Relaxed surfaces of BaRh3Ge2 (Imma)

Miller indices refer to the conventional cell with roughly a = 7.5 Å, b = 10.1 Å, c = 5.8 Å. A slab's termination, or an adsorbate's site, needn't be the most stable one. Unless it was free, the lattice is the bulk crystal's, which may come from another functional.

A (101) slab with Ba2Rh beyond the crystal's formula (Ba6Ge8Rh13), relaxed in r2SCAN:
27
Lattice="6.9192 0 0 -0.5697 6.8957 0 0 0 27.4389" pbc="T T F"
Ba 1.754 5.662 8.168
Rh -0.154 3.59 9.36
Ge 2.059 3.258 10.161
Ge 6.252 5.769 10.161
Ba 4.545 1.178 10.261
Rh 1.069 1.055 10.409
Rh 4.139 4.6 10.409
Rh 1.611 5.506 11.421
Rh 2.844 3.059 12.506
Ba 6.426 3.222 12.525
Rh 5.989 6.534 12.506
Ge 1.907 0.756 12.66
Ge 3.771 5.411 12.66
Rh 4.149 0.749 13.719
Ge 6.391 0.742 14.779
Ge 3.957 2.982 14.779
Rh 1.739 1.86 14.932
Ba 1.302 5.172 14.914
Rh 4.885 5.334 14.932
Rh 6.118 2.887 16.018
Rh 0.31 0.442 17.03
Rh 3.59 3.794 17.03
Ba 3.754 0.319 17.178
Ge 1.476 2.625 17.278
Ge 5.669 5.135 17.278
Rh 0.963 4.804 18.079
Ba 5.975 2.731 19.271

A (101) slab with Ba4Rh beyond the crystal's formula (Ba8Ge8Rh13), relaxed in r2SCAN:
29
Lattice="6.9192 0 0 -0.5697 6.8957 0 0 0 31.611" pbc="T T F"
Ba -0.057 1.882 9.498
Ba 2.211 5.666 10.287
Rh -0.141 3.62 11.451
Ge 6.285 5.888 12.078
Ge 2.105 3.294 12.252
Rh 1.103 1.1 12.492
Rh 4.196 4.641 12.491
Ba 4.455 1.156 12.606
Rh 1.605 5.527 13.501
Rh 5.961 6.491 14.519
Rh 2.805 3.039 14.597
Ba 6.436 3.274 14.598
Ge 1.827 0.751 14.829
Ge 3.754 5.368 14.77
Rh 4.149 0.749 15.805
Ge 6.471 0.746 16.782
Ge 3.974 3.026 16.841
Ba 1.292 5.12 17.013
Rh 4.923 5.354 17.014
Rh 1.767 1.902 17.092
Rh 6.124 2.867 18.11
Ba 3.843 0.342 19.005
Rh 0.276 0.397 19.119
Rh 3.533 3.752 19.12
Ge 5.624 5.099 19.359
Ge 1.444 2.506 19.533
Rh 0.951 4.773 20.16
Ba 5.517 2.727 21.324
Ba 0.866 6.511 22.113

A (101) slab with Ba3Ge2Rh2 beyond the crystal's formula (Ba8Ge12Rh17), relaxed in r2SCAN:
37
Lattice="6.9192 0 0 -0.5697 6.8957 0 0 0 32.0139" pbc="T T F"
Ba 1.964 5.89 8.327
Ge 2.041 3.281 10.112
Ge 6.276 5.752 10.112
Rh 1.193 1.049 10.441
Ba 4.592 1.229 10.437
Rh 4.122 4.723 10.441
Rh 1.568 5.461 11.409
Rh 2.804 3.037 12.459
Ba 6.469 3.269 12.505
Rh 5.97 6.492 12.459
Ge 1.879 0.731 12.726
Ge 3.749 5.381 12.726
Rh 4.172 0.774 13.716
Ge 6.483 0.729 14.705
Ge 3.937 3.073 14.705
Rh 1.756 1.906 14.969
Ba 1.316 5.186 14.995
Rh 4.929 5.355 14.969
Rh 6.081 2.847 16.007
Rh 0.314 0.339 17.045
Ba 3.927 0.508 17.019
Rh 3.487 3.789 17.045
Ge 1.306 2.621 17.309
Ge 5.68 4.965 17.309
Rh 1.071 4.921 18.298
Ge 1.494 0.314 19.287
Ge 3.364 4.963 19.287
Ba 5.693 2.426 19.509
Rh 2.439 2.657 19.555
Rh 5.622 6.098 19.555
Rh 3.675 0.234 20.605
Rh 1.121 0.971 21.573
Ba 0.652 4.465 21.577
Rh 4.05 4.645 21.573
Ge 3.202 2.413 21.902
Ge 5.316 6.838 21.902
Ba 2.71 6.7 23.687
